Relaxed point defects in Ga2AlAs3 (I-4m2)

Each is one defect in a periodic cell, named by the atoms that it adds and removes. Nearby atoms may have rearranged, and its site needn't be the most stable one. Unless it was free, the lattice is the bulk crystal's, which may come from another functional.

One interstitial As atom (Al9As28Ga18, charge -2, atomic moments summing to 0.5 μB), loosely relaxed in r2SCAN+rVV10:
55
Lattice="-5.9976 -5.9976 -8.473 -5.9976 5.9976 -8.473 5.9976 -5.9976 -8.473" pbc="T T T"
Ga -4.012 -4.011 -22.576
As -6.009 -3.976 -21.159
Ga -6.001 -5.981 -19.747
Ga -2.027 -5.999 -19.729
Ga -2.005 -2.066 -19.624
As -8.012 -1.966 -18.385
As -4.012 -5.954 -18.289
As -4.084 -2.044 -18.294
Al -8.019 -3.945 -16.953
Al -3.998 -7.968 -16.902
Al -0.075 -0.135 -16.894
Al -8.024 0.002 -16.932
Al -4.013 -0.022 -16.893
Al -3.993 -4.035 -16.726
As -1.785 -2.986 -16.344
As -1.965 -7.992 -15.571
As -6.116 -3.968 -15.494
As -10.027 -0.031 -15.515
As -6.038 0.006 -15.494
As -2.047 0.016 -15.43
Ga -1.11 -5.749 -14.911
As -3.062 -4.556 -14.423
Ga -2.002 -9.946 -14.109
Ga -6.054 -1.989 -14.052
Ga 1.967 -2.022 -14.084
Ga -2.097 -2.167 -14.017
As -4.093 -5.968 -12.665
As 0.038 -5.979 -12.737
As -0.039 -2.015 -12.677
As -8.013 1.995 -12.67
As -3.99 2.04 -12.694
As -8.049 -2.017 -12.638
As -4.083 -1.95 -12.595
Ga -4.015 -7.937 -11.311
Ga -0.004 -7.945 -11.304
Ga -0.013 -4.019 -11.282
Ga -4.004 0.046 -11.292
Ga -4.106 -4.016 -11.24
Ga 3.954 -4.025 -11.219
As -2.037 -3.993 -9.875
As -5.98 -0.09 -9.922
As -2.011 0.026 -9.865
As -6.047 -4.099 -9.803
As 1.947 -3.995 -9.811
As -5.919 3.86 -9.845
Al -5.999 -2.079 -8.482
Al -2.001 -1.992 -8.458
Al -5.875 1.719 -8.346
As -3.998 -2 -7.043
As -0.018 -1.957 -7.023
As -3.906 1.96 -6.99
Ga -0.006 -3.975 -5.616
Ga -0.083 0.038 -5.551
Ga -3.924 -0.033 -5.544
As -2.008 -0.064 -4.102

One interstitial Ga atom (Al9As27Ga19, charge +3), relaxed in r2SCAN+rVV10:
55
Lattice="-5.9976 -5.9976 -8.473 -5.9976 5.9976 -8.473 5.9976 -5.9976 -8.473" pbc="T T T"
As -5.967 -4.032 -21.179
As -3.991 -6.025 -18.383
As -4.031 -1.999 -18.37
As -8.001 -1.996 -18.33
Ga -2.007 -1.997 -16.967
Al -4.082 -4.087 -16.95
As -1.998 -7.997 -15.595
As -6.016 -3.997 -15.519
As -1.992 -4.019 -15.521
As -9.97 -0.005 -15.517
As -6.017 -0.006 -15.52
As -1.995 0.024 -15.516
Ga -9.982 -2.002 -14.119
Ga -6.004 -2.001 -14.119
Ga -2.001 -9.847 -14.02
Ga -2.003 -6.147 -14.022
Ga -1.992 -2.001 -13.975
As -4.03 -5.965 -12.704
As 0.029 -5.959 -12.709
As -7.993 -2.001 -12.72
As -4.028 -2 -12.691
As 0.04 -1.998 -12.688
As -7.995 1.952 -12.719
As -4.031 1.964 -12.704
Ga -3.874 -7.998 -11.391
Ga -0.137 -7.994 -11.397
Ga -7.995 -3.976 -11.307
Ga -3.978 -3.981 -11.272
Ga -0.019 -3.979 -11.272
Ga -7.994 -0.027 -11.308
Ga -3.974 -0.021 -11.272
Ga -0.017 -0.017 -11.272
As -6 -3.97 -9.909
As -1.998 -3.987 -9.872
As 2.004 -3.968 -9.911
As -5.998 -0.028 -9.911
As -1.995 -0.006 -9.872
As -5.975 4 -9.887
Al -1.998 -5.973 -8.472
Al -5.909 -5.907 -8.471
Al 1.915 -5.906 -8.475
Al -5.958 -1.998 -8.477
Al -1.998 -1.997 -8.464
Al 1.961 -1.998 -8.476
Al -5.906 1.909 -8.474
Al -1.996 1.979 -8.472
As -3.99 -2.001 -7.061
As -0.006 -2 -7.061
As -3.971 1.999 -7.045
Ga -3.979 -3.99 -5.666
Ga -0.019 -3.991 -5.668
Ga -3.979 -0.012 -5.666
Ga -0.019 -0.011 -5.667
As -1.999 0.042 -4.245
Ga -2.003 -2.002 -2.97

One interstitial Ga atom (Al9As27Ga19, charge +1), relaxed in r2SCAN+rVV10:
55
Lattice="-5.9976 -5.9976 -8.473 -5.9976 5.9976 -8.473 5.9976 -5.9976 -8.473" pbc="T T T"
As -5.971 -3.995 -21.206
Ga -5.978 -5.962 -19.778
As -3.979 -6.015 -18.385
As -7.979 -1.996 -18.384
As -3.98 -1.995 -18.424
Al -3.977 -7.995 -16.955
Al -3.974 -4.055 -17.013
Al -8 -3.993 -16.981
As -1.976 -7.998 -15.571
As -9.979 0.007 -15.558
As -6.017 -4.016 -15.544
As -1.935 -4.018 -15.542
As -6.022 0.021 -15.546
As -1.94 0.018 -15.543
Ga -3.979 -1.996 -15.436
Ga -9.976 -2.001 -14.169
Ga -1.976 -9.976 -14.127
Ga -1.975 -6.02 -14.127
Ga -6.161 -1.997 -14.032
Ga -1.8 -2 -14.028
As -3.981 -6.008 -12.734
As 0.027 -6.001 -12.734
As -3.981 -1.997 -12.698
As -7.983 2.002 -12.732
As -3.98 2.01 -12.734
As -8.086 -2 -12.644
As 0.129 -1.997 -12.645
Ga -3.978 -7.997 -11.318
Ga 0.005 -7.996 -11.337
Ga -3.98 -4.032 -11.315
Ga 0.019 -4.033 -11.308
Ga -7.978 0.035 -11.306
Ga -3.979 0.034 -11.313
As -5.98 -3.998 -9.912
As -1.979 -3.994 -9.911
As 2.019 -3.975 -9.916
As -5.981 0 -9.911
As -1.978 0.004 -9.909
As -5.976 4 -9.913
Al -5.955 -5.999 -8.511
Al -2.007 -5.996 -8.51
Al 2.016 -5.935 -8.541
Al -5.974 -1.999 -8.503
Al -1.981 -1.996 -8.502
Al -5.953 2.003 -8.511
As -3.978 -2.001 -7.096
As 0.018 -1.999 -7.099
As -3.979 1.989 -7.085
Ga -3.978 -3.993 -5.673
Ga 0.014 -3.977 -5.655
Ga -3.977 -0.009 -5.674
Ga 0.014 -0.021 -5.657
As -1.985 -0.005 -4.26
Ga -1.966 -1.999 -2.863
Ga -1.981 1.962 -2.835

One interstitial Ga atom (Al9As27Ga19, charge +2, atomic moments summing to 0.6 μB), relaxed in r2SCAN+rVV10:
55
Lattice="-5.9976 -5.9976 -8.473 -5.9976 5.9976 -8.473 5.9976 -5.9976 -8.473" pbc="T T T"
As -5.978 -4.018 -21.176
As -3.996 -6.02 -18.379
As -4.049 -1.997 -18.384
As -7.996 -1.996 -18.341
Ga -2 -2.001 -16.968
Al -4.063 -4.069 -16.949
As -1.998 -7.997 -15.564
As -1.997 -4.057 -15.502
As -6.014 -4 -15.525
As -9.977 -0.002 -15.524
As -6.015 -0.002 -15.524
As -1.997 0.057 -15.5
Ga -9.987 -2.002 -14.122
Ga -6.003 -2.001 -14.122
Ga -1.999 -9.894 -14.033
Ga -1.999 -6.099 -14.031
Ga -1.997 -2.002 -14.01
As -4.017 -5.977 -12.702
As 0.02 -5.975 -12.703
As -7.995 -2.001 -12.718
As -4.022 -2 -12.694
As 0.027 -1.999 -12.694
As -7.996 1.963 -12.722
As -4.018 1.978 -12.702
Ga -3.883 -7.995 -11.371
Ga -0.115 -7.995 -11.372
Ga -7.996 -3.983 -11.306
Ga -3.982 -3.989 -11.283
Ga -0.015 -3.988 -11.283
Ga -7.995 -0.019 -11.307
Ga -3.98 -0.011 -11.283
Ga -0.013 -0.01 -11.284
As -5.997 -3.974 -9.905
As -1.998 -3.989 -9.877
As 2.001 -3.974 -9.905
As -5.996 -0.023 -9.906
As -1.997 -0.005 -9.877
As -5.947 4 -9.91
Al -1.999 -5.98 -8.476
Al -5.931 -5.925 -8.475
Al 1.934 -5.925 -8.475
Al -5.977 -1.998 -8.471
Al -1.998 -1.997 -8.465
Al 1.981 -1.998 -8.471
Al -5.931 1.928 -8.476
Al -1.998 1.986 -8.476
As -3.995 -2.001 -7.062
As -0.001 -2 -7.062
As -3.979 1.997 -7.052
Ga -3.99 -3.992 -5.659
Ga -0.007 -3.991 -5.659
Ga -3.99 -0.01 -5.659
Ga -0.007 -0.009 -5.658
As -1.999 0.033 -4.249
Ga -1.999 -2.001 -2.943

One interstitial Al atom (Al10As27Ga18, charge +3), relaxed in r2SCAN+rVV10:
55
Lattice="-5.9976 -5.9976 -8.473 -5.9976 5.9976 -8.473 5.9976 -5.9976 -8.473" pbc="T T T"
As -5.969 -4.033 -21.179
As -3.995 -6.026 -18.383
As -4.018 -1.998 -18.353
As -7.996 -1.996 -18.325
Al -2.001 -1.999 -16.974
Al -4.087 -4.09 -16.949
As -1.999 -7.998 -15.589
As -6.019 -3.997 -15.517
As -1.997 -4.006 -15.534
As -9.971 -0.005 -15.517
As -6.018 -0.003 -15.517
As -1.996 0.009 -15.53
Ga -9.984 -2.003 -14.119
Ga -6.004 -2 -14.118
Ga -2 -9.866 -14.034
Ga -2 -6.131 -14.033
Ga -1.995 -2.002 -13.983
As -4.026 -5.963 -12.705
As 0.027 -5.962 -12.706
As -7.995 -2.001 -12.718
As -4.026 -1.999 -12.692
As 0.034 -1.999 -12.691
As -7.996 1.955 -12.719
As -4.027 1.966 -12.705
Ga -3.874 -7.997 -11.389
Ga -0.127 -7.996 -11.392
Ga -7.996 -3.977 -11.306
Ga -3.976 -3.981 -11.274
Ga -0.021 -3.981 -11.274
Ga -7.995 -0.026 -11.307
Ga -3.974 -0.017 -11.275
Ga -0.019 -0.017 -11.275
As -5.999 -3.969 -9.91
As -1.998 -3.986 -9.871
As 2.002 -3.967 -9.91
As -5.997 -0.029 -9.912
As -1.996 -0.007 -9.871
As -5.979 4 -9.88
Al -1.997 -5.972 -8.47
Al -5.907 -5.905 -8.474
Al 1.912 -5.902 -8.475
Al -5.962 -1.999 -8.474
Al -1.998 -1.996 -8.461
Al 1.965 -1.997 -8.473
Al -5.906 1.906 -8.476
Al -1.997 1.979 -8.471
As -3.992 -2.002 -7.06
As -0.005 -1.999 -7.059
As -3.974 1.998 -7.045
Ga -3.982 -3.99 -5.664
Ga -0.015 -3.988 -5.664
Ga -3.983 -0.014 -5.664
Ga -0.015 -0.011 -5.663
As -1.999 0.04 -4.245
Ga -1.999 -2.002 -2.968

One interstitial Al atom (Al10As27Ga18, charge +1), loosely relaxed in r2SCAN+rVV10:
55
Lattice="-5.9976 -5.9976 -8.473 -5.9976 5.9976 -8.473 5.9976 -5.9976 -8.473" pbc="T T T"
As -5.97 -3.998 -21.211
Ga -5.972 -5.954 -19.772
As -3.98 -5.998 -18.372
As -7.974 -1.996 -18.394
As -3.98 -1.993 -18.417
Al -3.98 -7.993 -16.959
Al -7.996 -3.985 -16.981
Al -3.973 -4.032 -17.006
As -1.977 -7.998 -15.58
As -9.979 0.006 -15.564
As -6.002 -3.99 -15.54
As -1.949 -3.992 -15.539
As -6.005 -0.006 -15.542
As -1.955 -0.008 -15.541
Al -3.986 -1.994 -15.367
Ga -9.978 -2.002 -14.178
Ga -1.971 -9.982 -14.138
Ga -1.97 -6.014 -14.139
Ga -6.202 -1.997 -13.994
Ga -1.761 -2.001 -14
As -3.976 -6.01 -12.746
As 0.028 -5.996 -12.738
As -3.98 -1.997 -12.728
As -7.983 1.998 -12.736
As -3.976 2.014 -12.745
As -8.124 -2.003 -12.621
As 0.161 -1.996 -12.625
Ga -3.975 -7.996 -11.325
Ga 0.014 -7.996 -11.347
Ga -3.981 -4.039 -11.324
Ga 0.026 -4.039 -11.302
Ga -7.987 0.041 -11.3
Ga -3.98 0.042 -11.322
As -5.982 -4 -9.915
As -1.979 -3.997 -9.916
As 2.018 -3.987 -9.904
As -5.982 0.001 -9.915
As -1.978 0.006 -9.913
As -5.976 3.999 -9.923
Al -5.96 -6.007 -8.512
Al -2.002 -6.003 -8.511
Al 2.017 -5.951 -8.536
Al -5.974 -2 -8.509
Al -1.983 -1.997 -8.509
Al -5.958 2.008 -8.512
As -3.978 -2.002 -7.1
As 0.016 -1.999 -7.104
As -3.979 1.988 -7.091
Ga -3.977 -3.996 -5.678
Ga 0.014 -3.984 -5.662
Ga -3.978 -0.008 -5.678
Ga 0.014 -0.014 -5.664
As -1.985 -0.003 -4.266
Ga -1.972 -2 -2.871
Ga -1.988 1.953 -2.828

One interstitial Al atom (Al10As27Ga18, charge +2, atomic moments summing to 0.5 μB), loosely relaxed in r2SCAN+rVV10:
55
Lattice="-5.9976 -5.9976 -8.473 -5.9976 5.9976 -8.473 5.9976 -5.9976 -8.473" pbc="T T T"
As -5.969 -3.995 -21.213
Ga -5.994 -5.953 -19.784
As -3.979 -6.043 -18.41
As -7.976 -1.995 -18.388
As -3.979 -1.995 -18.388
Al -3.975 -4.089 -17.051
Al -7.994 -3.981 -16.985
Al -3.979 -7.995 -16.943
As -1.975 -7.999 -15.575
As -9.978 0.006 -15.558
As -5.976 -3.988 -15.542
As -1.978 -3.993 -15.543
As -5.979 -0.007 -15.542
As -1.982 -0.008 -15.543
Al -3.984 -1.995 -15.392
Ga -9.977 -2.001 -14.178
Ga -1.986 -9.969 -14.119
Ga -1.985 -6.028 -14.12
Ga -6.182 -1.998 -14.008
Ga -1.78 -2.002 -14.014
As -3.978 -6.017 -12.729
As 0.029 -5.999 -12.741
As -3.979 -1.997 -12.721
As -7.987 2.002 -12.739
As -3.978 2.021 -12.728
As -8.093 -1.999 -12.636
As 0.131 -1.998 -12.64
Ga -3.978 -7.996 -11.308
Ga -0.002 -7.996 -11.338
Ga -3.98 -4.052 -11.311
Ga 0.003 -4.041 -11.312
Ga -7.961 0.044 -11.31
Ga -3.978 0.055 -11.31
As -5.98 -3.998 -9.905
As -1.979 -3.995 -9.906
As 2.017 -3.947 -9.938
As -5.979 0 -9.905
As -1.978 0.004 -9.904
As -5.978 3.999 -9.915
Al 2.017 -5.9 -8.578
Al -5.96 -6.011 -8.512
Al -2 -6.008 -8.513
Al -5.971 -2 -8.501
Al -1.985 -1.996 -8.501
Al -5.957 2.013 -8.512
As -3.978 -2.001 -7.097
As 0.016 -1.999 -7.1
As -3.977 1.99 -7.085
Ga -3.979 -3.992 -5.681
Ga -3.978 -0.011 -5.682
Ga 0.025 -3.969 -5.644
Ga 0.026 -0.027 -5.646
As -1.988 -0.003 -4.268
Ga -1.958 -1.998 -2.863
Ga -1.966 1.954 -2.837

As in place of one Al atom (Al24As76Ga50, charge +2), relaxed in r2SCAN+rVV10:
150
Lattice="-9.996 -9.996 -8.473 -9.996 9.996 -8.473 9.996 -9.996 -8.473" pbc="T T T"
Ga -11.974 -7.933 -22.565
Ga -8.018 -7.934 -22.565
As -5.997 -11.982 -21.193
As -9.996 -7.989 -21.156
As -5.997 -8.009 -21.193
Ga -6.002 -9.995 -19.768
Ga -13.977 -5.996 -19.781
Ga -9.996 -5.97 -19.758
Ga -6.014 -5.995 -19.781
As -4.007 -13.984 -18.37
As -7.993 -9.996 -18.353
As -4.001 -9.996 -18.362
As -11.993 -5.998 -18.353
As -7.998 -5.998 -18.353
As -4.006 -6.008 -18.37
As -15.972 -2.015 -18.358
As -4.021 -2.015 -18.357
As -11.993 -2 -18.348
As -7.998 -2 -18.348
Al -4 -11.992 -16.951
Al -4 -7.999 -16.951
Al 0 -15.96 -16.895
Al -7.995 -7.996 -16.947
Al -11.994 -4 -16.945
Al -7.998 -4 -16.945
Al -4.019 -4.021 -16.949
Al 0 -4.033 -16.895
As -2.015 -15.971 -15.538
As -5.997 -11.994 -15.542
As -2 -11.99 -15.544
As -9.996 -7.994 -15.543
As -5.997 -7.999 -15.542
As -2 -8.002 -15.545
As -13.986 -4.01 -15.526
As -9.996 -4.001 -15.536
As -6.005 -4.01 -15.526
As -2.015 -4.021 -15.538
As -17.981 0.001 -15.511
As -14.017 -0.001 -15.531
As -9.996 0 -15.537
As -5.974 -0.001 -15.53
As -2.009 0.001 -15.511
Ga -5.997 -13.977 -14.114
Ga -1.996 -13.966 -14.11
Ga 1.995 -13.966 -14.111
Ga -5.971 -9.996 -14.138
Ga -1.99 -9.996 -14.124
Ga 1.988 -9.996 -14.124
Ga -9.997 -6.001 -14.13
Ga -5.996 -6.015 -14.113
Ga -1.996 -6.026 -14.11
Ga 1.995 -6.025 -14.111
Ga -1.977 -2.062 -14.093
Ga 1.979 -2.062 -14.093
Ga -13.99 -2.006 -14.123
Ga -9.996 -1.999 -14.124
Ga -6.001 -2.007 -14.123
Ga -13.991 2.005 -14.124
Ga -9.996 1.999 -14.124
Ga -6.001 2.006 -14.123
As -3.996 -13.993 -12.712
As 0 -13.98 -12.704
As 3.995 -13.993 -12.712
As -7.988 -9.996 -12.742
As -3.988 -9.996 -12.715
As 0 -9.995 -12.707
As 3.987 -9.996 -12.715
As -11.982 -6 -12.701
As -8.011 -6 -12.701
As -3.996 -5.998 -12.712
As 0 -6.011 -12.704
As 3.995 -5.998 -12.712
As -11.994 -1.997 -12.714
As -7.997 -1.998 -12.714
As -3.998 -1.986 -12.72
As 0.001 -2.006 -12.684
As -11.995 1.997 -12.714
As -7.998 1.997 -12.714
As -3.999 1.987 -12.72
Ga -7.935 -11.972 -11.328
Ga -3.973 -11.994 -11.312
Ga 0 -11.982 -11.29
Ga 3.972 -11.994 -11.312
Ga -7.936 -8.021 -11.328
Ga -3.973 -7.998 -11.312
Ga 0 -8.008 -11.29
Ga 3.972 -7.998 -11.312
Ga -12.003 -3.992 -11.303
Ga -7.989 -3.992 -11.304
Ga -3.982 -4 -11.308
Ga 0 -4.025 -11.285
Ga 3.983 -4 -11.308
Ga -11.996 0 -11.302
Ga -7.994 0 -11.302
Ga -3.992 0 -11.295
Ga 0.001 0 -11.276
Ga -12.002 3.992 -11.303
Ga -7.988 3.992 -11.304
As -9.997 -7.978 -9.909
As -5.976 -7.981 -9.885
As -1.998 -7.996 -9.875
As 1.997 -7.996 -9.875
As 5.975 -7.981 -9.884
As -9.995 -4.014 -9.897
As -5.988 -3.989 -9.897
As -1.997 -3.998 -9.881
As 1.998 -3.998 -9.881
As -9.995 -0.001 -9.89
As -5.994 0 -9.889
As -2.001 0 -9.88
As -9.995 4.014 -9.896
As -5.988 3.988 -9.897
As -9.997 7.976 -9.911
Al -5.974 -9.996 -8.528
Al -2.005 -9.996 -8.473
Al 2.006 -9.996 -8.473
Al 5.975 -9.996 -8.528
Al -5.977 -5.976 -8.476
Al -1.999 -5.995 -8.472
Al 1.998 -5.995 -8.472
Al 5.977 -5.975 -8.475
Al -9.996 -2.001 -8.475
Al -5.997 -1.996 -8.478
Al -2.001 -2 -8.475
Al 2.001 -2 -8.475
Al -9.996 2.001 -8.475
Al -5.996 1.996 -8.478
Al -2.001 2 -8.474
Al -5.977 5.975 -8.476
As -7.981 -5.976 -7.065
As -3.99 -5.988 -7.053
As 0 -5.996 -7.063
As 3.99 -5.987 -7.052
As -7.996 -1.994 -7.072
As -4 -1.998 -7.069
As 0 -2.002 -7.071
As -7.995 1.994 -7.072
As -3.999 1.997 -7.069
As -7.981 5.976 -7.064
Ga -0.001 -3.995 -5.658
Ga -4.027 0 -5.665
Ga 0 0 -5.674
Ga -4.001 -3.982 -5.641
Ga -4.001 3.981 -5.641
As -2.009 0 -4.27
As -1.986 -3.996 -4.228
As 1.984 -3.996 -4.229
Ga -2.062 -1.975 -2.855
Ga -2.063 1.975 -2.855
As 0 -0.001 -0.008

As in place of one Ga atom (Al25As76Ga49, charge +2), relaxed in r2SCAN+rVV10:
150
Lattice="-9.996 -9.996 -8.473 -9.996 9.996 -8.473 9.996 -9.996 -8.473" pbc="T T T"
Ga -7.935 -11.975 -22.615
Ga -7.937 -8.019 -22.615
As -5.972 -12.016 -21.183
As -9.998 -7.969 -21.203
As -5.974 -7.977 -21.183
Ga -5.955 -9.996 -19.833
Ga -5.972 -5.971 -19.774
Ga -9.996 -5.954 -19.72
As -4.008 -9.997 -18.352
As -12.013 -5.978 -18.36
As -7.979 -5.979 -18.359
As -15.994 -1.998 -18.359
As -11.997 -1.996 -18.362
As -7.994 -1.996 -18.362
As -3.997 -1.999 -18.359
As -3.986 -14.003 -18.346
As -7.974 -9.995 -18.347
As -3.986 -5.99 -18.346
Al -3.998 -12.001 -16.949
Al -3.997 -7.992 -16.949
Al -11.974 -7.94 -16.923
Al -8.018 -7.941 -16.923
Al -15.995 -3.985 -16.94
Al -11.993 -3.977 -16.939
Al -7.999 -3.977 -16.939
Al -3.997 -3.986 -16.94
As -17.987 -0.001 -15.558
As -2.004 -0.002 -15.558
As -1.987 -15.998 -15.522
As -6.002 -11.98 -15.549
As -2 -11.995 -15.539
As -9.996 -7.993 -15.514
As -6.001 -8.012 -15.548
As -2 -8 -15.539
As -13.993 -4 -15.539
As -9.995 -3.989 -15.532
As -5.998 -4 -15.539
As -1.986 -3.997 -15.521
As -13.987 0 -15.541
As -9.996 0 -15.535
As -6.004 -0.001 -15.541
Ga -2.007 -13.988 -14.118
Ga 2.005 -13.988 -14.118
Ga -6.002 -9.996 -14.112
Ga -2.002 -9.998 -14.119
Ga 2.001 -9.997 -14.119
Ga -13.979 -5.998 -14.127
Ga -9.996 -5.975 -14.106
Ga -6.013 -5.998 -14.128
Ga -2.006 -6.007 -14.118
Ga 2.006 -6.007 -14.118
Ga -13.969 -1.999 -14.132
Ga -9.996 -1.99 -14.113
Ga -6.023 -2 -14.132
Ga -2.061 -1.979 -14.142
Ga -13.97 1.999 -14.132
Ga -9.997 1.99 -14.114
Ga -6.024 1.999 -14.132
Ga -2.063 1.976 -14.143
As -4.009 -13.981 -12.722
As -0.001 -13.999 -12.719
As 4.007 -13.981 -12.722
As -7.994 -9.995 -12.706
As -4.001 -9.996 -12.712
As 0 -9.997 -12.716
As 4 -9.996 -12.712
As -11.993 -5.999 -12.708
As -7.999 -5.999 -12.708
As -4.007 -6.012 -12.722
As 0 -5.995 -12.718
As 4.008 -6.012 -12.722
As -11.993 -2.001 -12.705
As -7.999 -2.001 -12.705
As -4.024 -2.02 -12.71
As 0 -2.029 -12.731
As -11.993 2.001 -12.705
As -8 2.001 -12.705
As -4.025 2.019 -12.71
Ga -4.039 0 -11.36
Ga -4 -11.99 -11.301
Ga 0 -11.991 -11.296
Ga 4 -11.99 -11.301
Ga -7.995 -7.996 -11.301
Ga -4 -8.002 -11.301
Ga 0 -8.003 -11.296
Ga 4.001 -8.002 -11.301
Ga -11.99 -4 -11.301
Ga -8 -4 -11.301
Ga -4.023 -4.026 -11.301
Ga 4.024 -4.026 -11.301
Ga -11.993 0 -11.304
Ga -7.997 0 -11.304
As 0.001 -0.001 -11.308
Ga -11.991 4.001 -11.302
Ga -8.001 4.001 -11.302
Ga -4.024 4.025 -11.301
Ga 0.001 -4.043 -11.248
As -9.995 -7.995 -9.887
As -5.998 -7.998 -9.886
As -2.001 -8 -9.888
As 2.002 -8 -9.889
As 5.999 -7.998 -9.886
As -9.995 -4.004 -9.881
As -6.009 -4.007 -9.873
As -2.016 -4.017 -9.886
As 2.017 -4.017 -9.886
As -9.995 -0.001 -9.879
As -5.986 0 -9.878
As -2.02 0 -9.875
As -9.996 4.003 -9.881
As -6.01 4.007 -9.874
As -9.995 7.994 -9.887
Al -5.978 -9.996 -8.488
Al -1.992 -9.996 -8.477
Al 1.992 -9.996 -8.478
Al 5.979 -9.997 -8.488
Al -9.996 -6.004 -8.477
Al -5.999 -6.011 -8.467
Al -1.997 -6.018 -8.466
Al 1.997 -6.019 -8.466
Al 5.999 -6.011 -8.467
Al -1.977 -2.055 -8.45
Al 1.978 -2.054 -8.451
Al -9.996 -2.002 -8.475
Al -5.998 -2.005 -8.476
Al -9.996 2.001 -8.475
Al -5.998 2.005 -8.476
Al -9.996 6.003 -8.478
As -3.997 -5.997 -7.066
As 0 -6.007 -7.059
As 3.997 -5.997 -7.066
As -7.996 -1.998 -7.066
As -3.993 -1.984 -7.075
As -7.996 1.996 -7.065
As -3.993 1.984 -7.075
As -8.009 -6.001 -7.049
As 0 -2.003 -7.042
As -8.009 5.999 -7.049
Ga -3.984 -3.998 -5.655
Ga 3.981 -3.998 -5.655
Ga -0.001 -4.02 -5.634
Ga -3.995 0 -5.638
Ga 0 0 -5.623
As -1.998 -3.996 -4.235
As 1.997 -3.997 -4.235
As -2.003 0.001 -4.233
Ga -2 -2 -2.828
Ga 2.001 -2 -2.828
Ga -2 2 -2.828
Al 0.001 -0.001 -0.022

Ga in place of one As atom (Al25As74Ga51, charge -2), relaxed in r2SCAN+rVV10:
150
Lattice="-9.996 -9.996 -8.473 -9.996 9.996 -8.473 9.996 -9.996 -8.473" pbc="T T T"
Ga -11.927 -7.997 -22.542
Ga -8.066 -7.997 -22.542
As -6.023 -11.972 -21.179
Ga -9.996 -7.999 -21.19
As -5.986 -7.997 -21.202
Ga -6.012 -13.972 -19.783
Ga -6.017 -9.968 -19.761
Ga -9.996 -9.916 -19.819
Ga -9.996 -6.08 -19.819
Ga -6.018 -6.026 -19.761
As -4.016 -13.985 -18.367
As -4.002 -9.994 -18.35
As -4.002 -6.001 -18.351
As -15.975 -2.01 -18.368
As -11.987 -2.004 -18.354
As -8.004 -2.004 -18.354
As -4.015 -2.01 -18.367
As -8.001 -10.015 -18.332
As -11.99 -5.98 -18.332
As -8.001 -5.98 -18.332
Al -3.996 -15.979 -16.953
Al -7.991 -7.997 -16.959
Al -15.995 -0.015 -16.953
Al -3.997 -0.015 -16.953
Al 0 -15.992 -16.925
Al -7.98 -11.99 -16.933
Al -3.998 -11.993 -16.942
Al 0 -12.001 -16.938
Al -3.999 -7.997 -16.94
Al 0 -7.997 -16.939
Al -12.012 -4.005 -16.934
Al -7.981 -4.005 -16.934
Al -3.998 -4.001 -16.943
Al 0 -3.992 -16.938
Al -11.998 -0.007 -16.945
Al -7.993 -0.008 -16.946
Al 0 -0.003 -16.924
As -2.02 -16 -15.556
As -17.97 0.006 -15.556
As -2.021 0.005 -15.557
As -5.987 -12.016 -15.515
As -2 -12.003 -15.533
As -9.996 -7.998 -15.54
As -5.997 -7.998 -15.526
As -1.999 -7.997 -15.533
As -14.005 -3.979 -15.515
As -9.996 -3.996 -15.533
As -5.988 -3.98 -15.515
As -2.001 -3.992 -15.534
As -13.992 0.006 -15.534
As -9.996 0 -15.535
As -5.999 0.006 -15.534
Ga -1.973 -14.021 -14.123
Ga 1.972 -14.02 -14.123
Ga -9.996 -9.993 -14.121
Ga -5.991 -10.003 -14.115
Ga -1.994 -10.003 -14.123
Ga 1.994 -10.002 -14.123
Ga -9.997 -6.002 -14.122
Ga -5.991 -5.993 -14.115
Ga -1.994 -5.992 -14.123
Ga 1.994 -5.992 -14.123
Ga -14.015 -1.982 -14.1
Ga -9.997 -2.001 -14.114
Ga -5.978 -1.982 -14.1
Ga -1.973 -1.974 -14.123
Ga 1.972 -1.974 -14.124
Ga -13.988 1.998 -14.096
Ga -9.996 1.998 -14.111
Ga -6.005 1.998 -14.097
As -3.975 -14.018 -12.706
As -0.001 -13.989 -12.682
As 3.974 -14.018 -12.706
As -7.995 -10 -12.705
As -3.989 -10.002 -12.706
As 0 -9.984 -12.709
As 3.989 -10.001 -12.706
As -11.998 -5.994 -12.705
As -7.995 -5.994 -12.705
As -3.99 -5.992 -12.706
As 0 -6.01 -12.709
As 3.989 -5.992 -12.706
As -11.999 -1.991 -12.705
As -7.994 -1.99 -12.706
As -3.974 -1.976 -12.705
As 0 -2.006 -12.682
As -11.983 1.998 -12.702
As -8.009 1.998 -12.702
As -4.01 1.999 -12.73
Ga -3.982 -12.017 -11.31
Ga 0.001 -11.993 -11.32
Ga 3.984 -12.017 -11.31
Ga -7.997 -7.997 -11.291
Ga -3.993 -7.997 -11.3
Ga 0.001 -7.997 -11.301
Ga 3.995 -7.997 -11.3
Ga -11.999 -3.992 -11.294
Ga -7.993 -3.991 -11.294
Ga -3.983 -3.977 -11.309
Ga 0.001 -4.002 -11.319
Ga -11.996 0.003 -11.285
Ga -7.996 0.003 -11.285
Ga -3.978 0.028 -11.289
Ga -11.996 3.994 -11.286
Ga -7.996 3.994 -11.285
Ga -3.978 3.97 -11.289
As -9.995 -7.998 -9.874
As -5.99 -7.997 -9.882
As -1.994 -7.997 -9.878
As 1.996 -7.997 -9.878
As 5.992 -7.997 -9.882
As -9.995 -4.001 -9.882
As -5.98 -3.988 -9.894
As -1.991 -3.995 -9.881
As 1.993 -3.995 -9.88
As -9.996 -0.002 -9.87
As -5.993 0.003 -9.878
As -1.994 -0.019 -9.859
As -9.996 4 -9.87
As -5.993 3.995 -9.878
As -9.995 7.998 -9.883
Al -5.999 -5.983 -8.48
Al -2.002 -5.991 -8.472
Al 2.003 -5.991 -8.472
Al -5.998 -1.997 -8.469
Al -2.015 -1.994 -8.461
Al -5.997 1.999 -8.467
Al -2.004 1.998 -8.487
Al -5.998 5.995 -8.47
As -7.975 -6.004 -7.083
As -3.996 -6.006 -7.061
As 0 -6.001 -7.062
As 3.997 -6.005 -7.061
As -7.995 -2.007 -7.061
As 0 -2.003 -7.059
As -7.997 1.999 -7.06
As -3.998 1.999 -7.054
As -7.995 6.004 -7.061
As -4.008 -2.02 -7.042
Ga -4.019 -4.017 -5.628
Ga 0 -3.999 -5.64
Ga 4.017 -4.017 -5.627
Ga -4.006 -0.006 -5.643
Ga -4.006 4.004 -5.643
As -2.003 -4.008 -4.233
As 2.002 -4.008 -4.232
As -2.002 -0.004 -4.232
Ga -2.002 -2.007 -2.822
Ga 2.003 -2.007 -2.821
Ga -1.998 1.999 -2.818
